Relaxed structures: Fr2AgInCl6

In Fr2AgInCl6, a fraction x of the Fr atoms was replaced by Cs. Every composition used one cell of 10 atoms with 2 of these sites, and the atoms and the lattice relaxed.

Fr2AgInCl6 (Fm-3m), relaxed in r2SCAN+D3(BJ):
{"group": "Fm-3m", "cell": {"a": 10.511}, "sites": [["Ag", "4a", 0, 0, 0], ["Cl", "24e", 0, 0, 0.2586], ["Fr", "8c", 0.25, 0.25, 0.25], ["In", "4b", 0, 0, 0.5]]}

FrCsAgInCl6 (F-43m), relaxed in PBEsol:
{"group": "F-43m", "cell": {"a": 10.409}, "sites": [["Ag", "4a", 0, 0, 0], ["Cl", "24f", 0, 0, 0.2564], ["Cs", "4d", 0.25, 0.25, 0.75], ["Fr", "4c", 0.25, 0.25, 0.25], ["In", "4b", 0, 0, 0.5]]}

FrCsAgInCl6 (F-43m), relaxed in r2SCAN+D3(BJ):
{"group": "F-43m", "cell": {"a": 10.481}, "sites": [["Ag", "4a", 0, 0, 0], ["Cl", "24f", 0, 0, 0.2583], ["Cs", "4d", 0.25, 0.25, 0.75], ["Fr", "4c", 0.25, 0.25, 0.25], ["In", "4b", 0, 0, 0.5]]}

Cs2AgInCl6 (Fm-3m), relaxed in r2SCAN+D3(BJ):
{"group": "Fm-3m", "cell": {"a": 10.45}, "sites": [["Ag", "4a", 0, 0, 0], ["Cl", "24e", 0, 0, 0.2579], ["Cs", "8c", 0.25, 0.25, 0.25], ["In", "4b", 0, 0, 0.5]]}
